Relaxed structures from a DFT study of Cu on Zn's site in ZnS (F-43m)

They can include metastable forms and reference structures, such as a clean host or a free molecule. Learned potentials proposed many of the starting structures, and made any amorphous part.

A periodic cell (CuS128Zn127, charge -1), relaxed in DD-r2SCAN (18.4% exact exchange):
256
Lattice="-10.7866 10.7866 10.7866 10.7866 -10.7866 10.7866 10.7866 10.7866 -10.7866" pbc="T T T"
S 9.438 9.437 -9.439
Zn 8.09 10.787 -8.091
S 9.436 6.741 -6.741
S 6.742 9.44 -6.743
S 12.134 9.437 -6.742
Zn 5.394 5.392 -5.394
Zn 8.088 8.088 -5.394
Zn 5.39 10.785 -5.39
S 4.044 4.046 -4.044
S 9.436 4.045 -4.045
S 14.83 4.044 -4.045
S 6.741 6.743 -4.044
S 12.133 6.743 -4.044
S 4.047 9.442 -4.047
S 9.437 9.439 -4.044
S 6.741 12.137 -4.045
S 4.046 14.833 -4.046
Zn 5.394 2.698 -2.698
Zn 16.18 2.698 -2.698
Zn 2.696 5.403 -2.696
Zn 8.088 5.393 -2.698
Zn 13.484 5.394 -2.698
Zn 5.383 8.091 -2.696
Zn 10.786 8.091 -2.696
Zn 2.667 10.76 -2.667
Zn 8.083 10.786 -2.695
Zn 5.382 13.476 -2.69
Zn 2.689 16.169 -2.69
S 4.044 1.349 -1.347
S 9.438 1.348 -1.349
S 14.831 1.347 -1.349
S 1.347 4.048 -1.347
S 6.742 4.044 -1.346
S 12.134 4.044 -1.349
S 4.047 6.739 -1.345
S 9.437 6.742 -1.347
S 1.336 9.45 -1.336
S 6.738 9.439 -1.347
S 4.039 12.136 -1.349
S 1.349 14.826 -1.349
Zn 0 0 0
Zn 5.393 0 0
Zn 10.786 0 0
Zn 16.18 0 0
Zn 2.695 2.703 0
Zn 8.09 2.696 0.001
Zn 13.482 2.696 0
Zn 0 5.413 0
Zn 5.39 5.396 -0.001
Zn 10.786 5.393 0
Zn 2.667 8.119 -0.026
Zn 8.083 8.091 0
Cu -0.001 10.787 0
Zn 5.374 10.787 0
Zn 2.667 13.454 0.027
Zn 8.084 13.482 0.001
Zn 0 16.161 0
Zn 5.39 16.177 0.001
Zn 2.695 18.871 0.001
S 4.044 -1.35 1.348
S 9.438 -1.348 1.349
S 14.831 -1.347 1.35
S 1.347 1.349 1.348
S 6.742 1.347 1.35
S 12.134 1.348 1.349
S 17.528 1.349 1.348
S -1.348 4.048 1.348
S 9.439 4.044 1.35
S 14.83 4.044 1.346
S 1.349 6.747 1.35
S 12.136 6.742 1.348
S -1.337 9.45 1.337
S 4.039 9.437 1.35
S 9.437 9.439 1.348
S 1.336 12.123 1.337
S 6.738 12.134 1.348
S -1.35 14.826 1.349
S 4.047 14.834 1.345
S 1.347 17.525 1.348
S 4.045 4.045 1.351
S 6.741 6.741 1.351
Zn 5.394 -2.698 2.698
Zn 10.787 -2.695 2.703
Zn 16.18 -2.698 2.698
Zn 2.695 0 2.696
Zn 8.091 0.001 2.703
Zn 13.481 -0.001 2.703
Zn -0.001 2.703 2.695
Zn 5.392 2.698 2.698
Zn 10.786 2.695 2.703
Zn 16.179 2.698 2.698
Zn -2.696 5.403 2.696
Zn 2.689 5.404 2.69
Zn 8.088 5.394 2.698
Zn 13.484 5.393 2.698
Zn -0.027 8.119 2.668
Zn 5.382 8.097 2.69
Zn 10.787 8.091 2.696
Zn -2.668 10.76 2.668
Zn 2.667 10.813 2.668
Zn 8.084 10.787 2.695
Zn 0.026 13.454 2.668
Zn 5.383 13.483 2.696
Zn -2.69 16.169 2.69
Zn 2.696 16.17 2.696
Zn 0 18.87 2.695
S 4.044 -4.046 4.044
S 9.436 -4.045 4.045
S 14.83 -4.044 4.046
S 6.741 -1.35 4.045
S 12.134 -1.348 4.049
S -1.348 1.349 4.045
S 4.043 1.346 4.044
S 9.439 1.347 4.049
S 14.831 1.35 4.045
S -4.044 4.046 4.044
S 1.35 4.045 4.045
S 6.742 4.044 4.046
S 12.137 4.045 4.045
S -1.345 6.739 4.048
S 4.046 6.741 4.046
S 9.44 6.743 4.044
S -4.048 9.442 4.048
S 1.349 9.437 4.04
S 6.741 9.436 4.045
S -1.35 12.136 4.04
S 4.047 12.132 4.048
S 9.437 12.134 4.045
S -4.046 14.833 4.046
S 1.345 14.834 4.048
Zn 5.394 -5.393 5.394
Zn 10.787 -5.39 5.397
Zn 2.698 -2.698 5.394
Zn 8.096 -2.69 5.405
Zn 13.482 -2.696 5.403
Zn 0 0 5.394
Zn 5.396 0.001 5.397
Zn 10.786 0 5.413
Zn -2.699 2.698 5.394
Zn 2.698 2.698 5.393
Zn 8.09 2.696 5.404
Zn 13.476 2.69 5.405
Zn -5.394 5.392 5.394
Zn -0.002 5.396 5.39
Zn 5.392 5.394 5.393
Zn 10.785 5.39 5.397
Zn -2.696 8.091 5.384
Zn 2.689 8.097 5.382
Zn 8.088 8.089 5.393
Zn -5.391 10.785 5.39
Zn 0 10.787 5.374
Zn 5.39 10.788 5.39
Zn -2.69 13.476 5.382
Zn 2.696 13.483 5.384
Zn 0.001 16.177 5.39
S 9.436 -6.742 6.742
S 6.74 -4.046 6.741
S 12.131 -4.047 6.74
S 4.045 -1.351 6.742
S 9.437 -1.349 6.747
S 1.349 1.347 6.742
S 6.739 1.345 6.739
S 12.136 1.349 6.747
S -1.347 4.044 6.743
S 4.045 4.044 6.743
S 9.441 4.047 6.739
S -4.044 6.743 6.741
S 1.35 6.741 6.742
S 6.742 6.741 6.743
S 12.137 6.742 6.742
S -6.743 9.44 6.743
S -1.348 9.439 6.739
S 4.045 9.436 6.742
S 9.439 9.437 6.742
S -4.046 12.137 6.742
S 1.347 12.134 6.739
S 6.742 12.133 6.743
Zn 10.787 -8.084 8.092
Zn 8.096 -5.382 8.097
Zn 5.404 -2.69 8.097
Zn 10.813 -2.667 8.12
Zn 2.702 0.001 8.092
Zn 8.119 0.026 8.12
Zn 0 2.696 8.091
Zn 5.403 2.696 8.091
Zn 10.76 2.667 8.119
Zn -2.699 5.393 8.089
Zn 2.698 5.394 8.089
Zn 8.09 5.383 8.091
Zn -5.394 8.089 8.089
Zn -0.001 8.091 8.084
Zn 5.392 8.089 8.089
Zn 10.786 8.084 8.092
Zn -8.091 10.787 8.091
Zn -2.696 10.786 8.084
Zn 2.695 10.787 8.084
Zn 8.09 10.786 8.091
Zn 0 13.482 8.084
S 9.438 -9.437 9.439
S 6.741 -6.742 9.436
S 4.045 -4.045 9.436
S 9.437 -4.039 9.437
S 1.349 -1.348 9.439
S 6.747 -1.349 9.437
S -1.35 1.348 9.439
S 4.048 1.347 9.439
S -4.045 4.045 9.436
S 1.349 4.044 9.439
S 6.739 4.047 9.442
S -6.742 6.742 9.436
S -1.348 6.742 9.437
S 4.043 6.743 9.44
S 9.439 6.738 9.439
S -9.439 9.437 9.439
S -4.045 9.439 9.437
S 1.348 9.439 9.438
S 6.742 9.437 9.439
S 9.45 1.337 9.45
Zn 8.091 -8.084 10.787
Zn 5.396 -5.39 10.788
Zn 2.702 -2.695 10.787
Zn 8.119 -2.667 10.813
Zn 0 0 10.787
Zn 5.412 0 10.787
Zn 2.702 2.695 10.786
Zn 8.119 2.667 10.76
Zn 0 5.393 10.787
Zn 5.396 5.39 10.786
Zn -2.696 8.091 10.786
Zn 2.695 8.091 10.787
Zn 8.091 8.084 10.786
S 6.739 -4.047 12.132
S 4.048 -1.348 12.134
S 1.349 1.348 12.135
S 6.747 1.349 12.136
S -1.35 4.044 12.134
S 4.045 4.045 12.137
S -4.044 6.743 12.133
S 1.347 6.742 12.136
S 6.741 6.742 12.137
Zn 5.403 -2.696 13.483
Zn 2.702 -0.001 13.482
Zn -0.001 2.696 13.483
Zn 5.404 2.69 13.477
Zn -2.698 5.394 13.485
Zn 2.698 5.393 13.485
S 4.045 -4.044 14.831
S 1.349 -1.347 14.831
S 4.045 1.35 14.832
S -4.046 4.044 14.831
S 1.346 4.044 14.831
Zn 2.698 -2.698 16.181
Zn 0 0 16.18
Zn -2.698 2.698 16.181
Zn 2.698 2.698 16.179
S 1.347 1.349 17.529

A periodic cell (CuS128Zn127, net moment 1 μB), relaxed in r2SCAN:
256
Lattice="-10.7804 10.7804 10.7804 10.7804 -10.7804 10.7804 10.7804 10.7804 -10.7804" pbc="T T T"
Zn 5.389 5.39 -5.39
Zn 8.088 8.088 -5.406
S 9.435 4.05 -4.051
S 6.742 6.743 -4.051
S 12.126 6.745 -4.056
S 4.049 9.435 -4.051
S 9.435 9.436 -4.057
S 6.744 12.127 -4.056
S 4.044 4.045 -4.038
S 14.82 4.045 -4.043
S 4.044 14.821 -4.043
Zn 5.397 2.699 -2.694
Zn 10.779 2.701 -2.698
Zn 16.166 2.698 -2.691
Zn 2.699 5.398 -2.694
Zn 8.089 5.397 -2.701
Zn 13.47 5.398 -2.702
Zn 5.396 8.09 -2.701
Zn 10.78 8.09 -2.705
Zn 2.701 10.78 -2.698
Zn 8.09 10.78 -2.705
Zn 5.397 13.471 -2.702
Zn 2.698 16.166 -2.691
S 12.125 4.05 -1.35
S 9.435 6.744 -1.351
S 6.744 9.436 -1.351
S 4.05 12.126 -1.35
S 4.055 1.354 -1.343
S 9.435 1.352 -1.347
S 14.815 1.351 -1.346
S 1.353 4.056 -1.343
S 6.745 4.05 -1.349
S 4.05 6.746 -1.349
S 1.351 9.436 -1.347
S 1.35 14.816 -1.346
Cu -0.001 0 0.001
Zn 5.399 0 0.001
Zn 10.78 0 0.001
Zn 16.161 0 0.001
Zn 2.716 2.717 -0.002
Zn 8.09 2.701 0.001
Zn 13.47 2.701 0
Zn 0 5.399 0.001
Zn 5.403 5.403 -0.002
Zn 10.78 5.398 0.001
Zn 2.701 8.09 0.001
Zn 8.091 8.092 0
Zn -0.001 10.78 0.001
Zn 5.397 10.78 0.001
Zn 2.701 13.471 0
Zn -0.001 16.162 0.001
S 1.35 1.351 1.277
S 6.744 1.351 1.347
S 12.125 1.352 1.349
S 17.504 1.354 1.344
S 4.059 4.059 1.347
S 1.35 6.745 1.347
S 1.351 12.125 1.349
S 1.353 17.505 1.344
S 9.435 4.05 1.351
S 14.814 4.05 1.35
S 6.746 6.747 1.352
S 12.124 6.744 1.353
S 4.05 9.435 1.351
S 9.435 9.436 1.353
S 6.744 12.125 1.353
S 4.05 14.815 1.35
Zn 2.682 0.009 2.647
Zn 18.878 -0.009 2.647
Zn 0.009 2.682 2.647
Zn -0.01 18.878 2.647
Zn 10.779 -2.701 2.699
Zn 8.089 0 2.694
Zn 13.471 0 2.694
Zn 5.394 2.699 2.692
Zn 10.781 2.701 2.699
Zn 16.162 2.699 2.695
Zn 2.698 5.395 2.692
Zn 8.09 5.398 2.703
Zn 13.47 5.397 2.702
Zn -0.001 8.09 2.694
Zn 5.397 8.09 2.703
Zn 10.78 8.09 2.706
Zn 2.701 10.781 2.699
Zn 8.09 10.781 2.706
Zn 0 13.471 2.694
Zn 5.396 13.471 2.702
Zn 2.699 16.163 2.695
S 14.82 -4.045 4.044
S 1.342 -1.342 4.008
S 6.741 -1.348 4.041
S 12.126 -1.348 4.043
S 17.527 -1.345 4.02
S -1.343 1.342 4.008
S 4.033 1.345 4.02
S 9.434 1.349 4.043
S 14.819 1.348 4.041
S 1.344 4.033 4.02
S 6.74 4.045 4.044
S -1.348 6.742 4.041
S 4.044 6.74 4.044
S 1.348 9.435 4.043
S -1.349 12.126 4.043
S -4.045 14.821 4.044
S 1.347 14.819 4.041
S -1.346 17.527 4.02
S 9.435 -4.05 4.052
S 12.125 4.05 4.052
S 9.434 6.745 4.057
S -4.05 9.435 4.052
S 6.744 9.434 4.057
S 4.049 12.126 4.052
Zn 5.389 -5.39 5.391
Zn 10.779 -5.398 5.406
Zn 2.686 -2.687 5.367
Zn 8.086 -2.695 5.392
Zn 13.475 -2.694 5.39
Zn -0.001 0 5.366
Zn 5.381 0.001 5.376
Zn 10.78 0 5.391
Zn 16.178 -0.001 5.376
Zn -2.688 2.687 5.367
Zn 2.692 2.692 5.375
Zn 8.085 2.694 5.39
Zn 13.474 2.695 5.392
Zn -5.391 5.39 5.391
Zn 0 5.382 5.376
Zn 5.39 5.39 5.39
Zn 10.781 5.398 5.406
Zn -2.696 8.086 5.392
Zn 2.694 8.085 5.39
Zn 8.093 8.093 5.415
Zn -5.399 10.78 5.406
Zn -0.001 10.78 5.391
Zn 5.398 10.781 5.406
Zn -2.695 13.476 5.39
Zn 2.695 13.475 5.392
Zn -0.001 16.179 5.376
S 6.735 -4.04 6.738
S 12.128 -4.039 6.741
S 4.035 -1.346 6.724
S 9.431 -1.346 6.739
S 1.344 1.345 6.723
S 6.73 1.345 6.73
S 12.128 1.346 6.739
S -1.347 4.036 6.724
S 4.037 4.038 6.729
S 9.432 4.039 6.741
S -4.041 6.736 6.738
S 1.345 6.731 6.73
S 6.735 6.736 6.743
S -1.346 9.432 6.739
S 4.038 9.433 6.741
S -4.039 12.128 6.741
S 1.345 12.129 6.739
S 9.435 -6.747 6.761
S 12.125 6.747 6.761
S -6.748 9.435 6.761
S 9.438 9.438 6.774
S 6.747 12.125 6.762
Zn 10.771 -8.098 8.135
Zn 8.081 -5.386 8.089
Zn 5.382 -2.69 8.079
Zn 10.78 -2.691 8.088
Zn 2.69 0 8.076
Zn 8.079 0.001 8.082
Zn 0 2.69 8.076
Zn 5.383 2.69 8.08
Zn 10.78 2.691 8.088
Zn -2.691 5.383 8.079
Zn 2.69 5.384 8.08
Zn 8.081 5.383 8.087
Zn -5.386 8.082 8.089
Zn 0 8.079 8.082
Zn 5.382 8.081 8.087
Zn 10.789 8.098 8.135
Zn -8.099 10.771 8.134
Zn -2.692 10.781 8.088
Zn 2.69 10.78 8.088
Zn 8.098 10.79 8.134
S 6.721 -6.721 9.434
S 4.033 -4.033 9.429
S 9.429 -4.036 9.434
S 1.344 -1.345 9.428
S 6.73 -1.345 9.43
S -1.345 1.345 9.428
S 4.036 1.344 9.429
S 9.428 1.345 9.433
S -4.034 4.033 9.43
S 1.344 4.036 9.429
S 6.73 4.035 9.431
S -6.722 6.721 9.434
S -1.346 6.73 9.43
S 4.034 6.73 9.431
S 9.426 6.725 9.437
S -4.036 9.43 9.434
S 1.344 9.429 9.433
S 6.724 9.427 9.437
S 9.43 -9.43 9.504
S -9.43 9.43 9.504
Zn 8.063 -8.064 10.784
Zn 5.377 -5.377 10.783
Zn 2.688 -2.689 10.782
Zn 8.078 -2.69 10.781
Zn -0.001 0 10.781
Zn 5.382 0 10.781
Zn -2.689 2.689 10.782
Zn 2.688 2.689 10.78
Zn 8.078 2.69 10.781
Zn -5.378 5.377 10.784
Zn -0.001 5.383 10.781
Zn 5.376 5.377 10.779
Zn -8.064 8.064 10.784
Zn -2.691 8.079 10.781
Zn 2.69 8.079 10.781
Zn 8.063 8.064 10.778
S 9.426 -6.724 12.125
S 6.73 -4.035 12.131
S 4.036 -1.344 12.133
S 9.428 -1.345 12.129
S 1.344 1.345 12.134
S 6.73 1.345 12.132
S -1.345 4.036 12.133
S 4.033 4.033 12.132
S 9.429 4.036 12.128
S -4.035 6.73 12.131
S 1.345 6.73 12.132
S 6.721 6.721 12.128
S -6.725 9.426 12.125
S -1.345 9.429 12.129
S 4.035 9.43 12.128
S 9.429 9.43 12.058
Zn 8.081 -5.382 13.475
Zn 5.383 -2.69 13.482
Zn 2.69 0 13.486
Zn 8.079 -0.001 13.48
Zn -0.001 2.69 13.486
Zn 5.382 2.69 13.483
Zn -2.691 5.384 13.482
Zn 2.69 5.383 13.483
Zn 8.081 5.386 13.473
Zn -5.383 8.081 13.475
Zn 5.385 8.082 13.473
S 6.735 -6.736 14.819
S 4.037 -4.038 14.833
S 1.344 -1.345 14.839
S -1.345 1.345 14.839
S 4.035 1.346 14.838
S -4.038 4.038 14.833
S 1.346 4.036 14.838
S -6.736 6.736 14.819
Zn 2.692 -2.692 16.187
Zn 0 0 16.196
Zn -2.693 2.692 16.187
Zn 2.686 2.687 16.195
S 1.342 1.342 17.554

A periodic cell (CuS128Zn127, charge -1), relaxed in r2SCAN:
256
Lattice="-10.7804 10.7804 10.7804 10.7804 -10.7804 10.7804 10.7804 10.7804 -10.7804" pbc="T T T"
S 9.433 9.432 -9.433
Zn 8.086 10.781 -8.086
S 9.431 6.737 -6.738
S 6.738 9.434 -6.739
S 12.127 9.432 -6.738
Zn 8.084 8.083 -5.391
Zn 5.386 10.778 -5.386
Zn 5.388 16.169 -5.389
S 4.042 4.043 -4.042
S 9.431 4.042 -4.043
S 14.822 4.042 -4.043
S 6.737 6.738 -4.042
S 12.126 6.739 -4.041
S 4.044 9.436 -4.044
S 9.431 9.434 -4.042
S 6.737 12.13 -4.042
S 4.042 14.823 -4.043
Zn 5.391 2.696 -2.697
Zn 16.171 2.697 -2.696
Zn 2.694 5.4 -2.695
Zn 8.084 5.389 -2.697
Zn 13.477 5.391 -2.696
Zn 5.38 8.085 -2.695
Zn 10.78 8.086 -2.694
Zn 2.664 10.752 -2.664
Zn 8.079 10.78 -2.693
Zn 5.378 13.468 -2.687
Zn 2.687 16.159 -2.687
S 4.042 1.349 -1.347
S 9.433 1.347 -1.348
S 14.822 1.347 -1.349
S 1.346 4.046 -1.347
S 6.738 4.042 -1.346
S 12.127 4.042 -1.348
S 4.044 6.736 -1.344
S 9.431 6.738 -1.347
S 6.734 9.434 -1.347
S 1.327 9.453 -1.327
S 4.035 12.128 -1.348
S 1.347 14.816 -1.348
Zn 0 0 0
Zn 5.39 0 0
Zn 10.78 0 0
Zn 16.17 0 0
Zn 2.693 2.701 -0.001
Zn 8.086 2.694 0
Zn 13.474 2.694 0
Zn 0 5.41 0
Zn 5.386 5.394 -0.002
Zn 10.78 5.39 0
Zn 2.664 8.116 -0.028
Zn 8.079 8.087 -0.001
Cu 0 10.78 0
Zn 5.37 10.78 0
Zn 2.664 13.444 0.029
Zn 8.079 13.474 0.001
Zn 0 16.151 0
Zn 5.386 16.167 0.002
Zn 2.693 18.86 0.001
S 4.042 -1.349 1.347
S 9.433 -1.347 1.349
S 14.822 -1.347 1.349
S 1.347 1.349 1.347
S 6.738 1.347 1.349
S 12.127 1.347 1.349
S 17.518 1.349 1.347
S -1.347 4.046 1.347
S 4.042 4.043 1.349
S 9.433 4.042 1.349
S 14.822 4.042 1.346
S 1.347 6.745 1.348
S 6.737 6.738 1.349
S 12.129 6.738 1.347
S 4.035 9.433 1.348
S 9.432 9.433 1.347
S -1.328 9.453 1.327
S 1.327 12.108 1.328
S 6.734 12.127 1.347
S -1.348 14.816 1.348
S 4.043 14.824 1.345
S 1.346 17.515 1.347
Zn 5.391 -2.696 2.697
Zn 10.781 -2.694 2.701
Zn 16.171 -2.697 2.696
Zn 2.694 0 2.695
Zn 8.086 0.001 2.701
Zn 13.474 -0.001 2.701
Zn -0.001 2.701 2.694
Zn 5.389 2.697 2.696
Zn 10.779 2.694 2.701
Zn 16.169 2.696 2.697
Zn -2.695 5.4 2.695
Zn 2.687 5.402 2.687
Zn 8.083 5.391 2.696
Zn 13.476 5.389 2.697
Zn -0.029 8.117 2.664
Zn 5.378 8.093 2.688
Zn 10.78 8.086 2.695
Zn -2.664 10.752 2.664
Zn 2.663 10.809 2.664
Zn 8.079 10.781 2.694
Zn 0.028 13.444 2.664
Zn 5.38 13.475 2.695
Zn -2.688 16.159 2.687
Zn 2.694 16.161 2.695
Zn 0 18.86 2.694
S 4.042 -4.043 4.042
S 9.431 -4.042 4.044
S 14.822 -4.042 4.043
S 6.738 -1.349 4.044
S 12.127 -1.347 4.047
S -1.347 1.349 4.042
S 4.041 1.346 4.042
S 9.433 1.347 4.047
S 14.822 1.349 4.044
S -4.043 4.043 4.042
S 1.349 4.043 4.043
S 6.738 4.042 4.043
S 12.129 4.042 4.044
S -1.345 6.737 4.044
S 4.042 6.738 4.043
S 9.434 6.739 4.042
S -4.044 9.436 4.044
S 1.347 9.433 4.035
S 6.737 9.431 4.043
S -1.348 12.128 4.035
S 4.043 12.125 4.044
S 9.431 12.127 4.042
S -4.043 14.823 4.043
S 1.344 14.824 4.044
Zn 5.391 -5.389 5.392
Zn 10.782 -5.386 5.394
Zn 2.697 -2.696 5.392
Zn 8.093 -2.687 5.402
Zn 13.475 -2.695 5.4
Zn 0 0 5.39
Zn 5.394 0.002 5.394
Zn 10.78 0 5.41
Zn -2.698 2.696 5.392
Zn 2.696 2.697 5.389
Zn 8.085 2.695 5.4
Zn 13.467 2.687 5.402
Zn -0.003 5.394 5.387
Zn 5.388 5.392 5.389
Zn 10.778 5.386 5.394
Zn -2.695 8.086 5.381
Zn 2.687 8.093 5.378
Zn 8.083 8.084 5.389
Zn -5.387 10.778 5.387
Zn 0 10.78 5.371
Zn 5.386 10.783 5.387
Zn -2.688 13.468 5.378
Zn 2.694 13.475 5.381
Zn -5.389 16.169 5.389
Zn 0.002 16.167 5.387
S 9.431 -6.737 6.738
S 6.737 -4.043 6.738
S 12.125 -4.044 6.737
S 4.043 -1.349 6.738
S 9.432 -1.348 6.745
S 1.348 1.347 6.738
S 6.736 1.345 6.737
S 12.128 1.348 6.745
S -1.346 4.042 6.739
S 4.043 4.042 6.738
S 9.435 4.044 6.737
S -4.043 6.738 6.738
S 1.349 6.738 6.737
S 6.738 6.737 6.738
S 12.129 6.737 6.738
S -6.739 9.434 6.739
S -1.347 9.434 6.734
S 4.042 9.431 6.737
S 9.433 9.432 6.738
S -4.043 12.13 6.737
S 1.346 12.127 6.734
S 6.738 12.126 6.739
Zn 10.781 -8.079 8.087
Zn 8.093 -5.378 8.093
Zn 5.402 -2.687 8.093
Zn 10.809 -2.664 8.117
Zn 2.701 0.001 8.087
Zn 8.116 0.028 8.117
Zn 0 2.694 8.086
Zn 5.399 2.695 8.086
Zn 10.752 2.664 8.117
Zn -2.698 5.389 8.085
Zn 2.695 5.391 8.084
Zn 8.085 5.381 8.086
Zn -5.392 8.083 8.085
Zn -0.001 8.087 8.08
Zn 5.389 8.084 8.084
Zn 10.779 8.079 8.087
Zn -8.086 10.781 8.086
Zn -2.694 10.78 8.08
Zn 2.693 10.781 8.08
Zn 8.086 10.78 8.086
Zn 0 13.474 8.08
S 9.433 -9.432 9.433
S 6.738 -6.737 9.431
S 4.043 -4.042 9.431
S 9.432 -4.035 9.433
S 1.348 -1.347 9.434
S 6.745 -1.348 9.433
S -1.349 1.347 9.434
S 4.046 1.347 9.434
S -4.044 4.042 9.431
S 1.348 4.042 9.434
S 6.736 4.044 9.436
S -6.738 6.737 9.431
S -1.347 6.738 9.432
S 4.041 6.739 9.435
S 9.433 6.734 9.434
S -9.434 9.432 9.434
S -4.043 9.434 9.432
S 1.347 9.433 9.432
S 6.738 9.432 9.434
S 9.453 1.327 9.453
Zn 8.086 -8.079 10.782
Zn 5.394 -5.386 10.783
Zn 2.701 -2.694 10.782
Zn 8.116 -2.664 10.809
Zn 0 0 10.781
Zn 5.409 0 10.781
Zn 2.701 2.694 10.78
Zn 8.116 2.664 10.752
Zn 0 5.39 10.781
Zn 5.394 5.386 10.778
Zn -2.695 8.086 10.781
Zn 2.694 8.086 10.781
Zn 8.086 8.079 10.78
S 6.736 -4.044 12.125
S 4.046 -1.347 12.127
S 1.348 1.347 12.128
S 6.745 1.348 12.128
S -1.349 4.042 12.127
S 4.043 4.042 12.13
S -4.042 6.739 12.127
S 1.346 6.738 12.129
S 6.738 6.737 12.13
Zn 5.399 -2.695 13.475
Zn 2.701 -0.001 13.474
Zn -0.001 2.694 13.475
Zn 5.402 2.687 13.468
Zn -2.696 5.391 13.478
Zn 2.697 5.389 13.477
S 4.043 -4.042 14.823
S 1.348 -1.347 14.823
S 4.043 1.349 14.823
S -4.043 4.042 14.823
S 1.346 4.042 14.822
Zn 2.696 -2.697 16.172
Zn 0 0 16.171
Zn -2.696 2.697 16.172
Zn 2.697 2.696 16.17
S 1.346 1.349 17.519
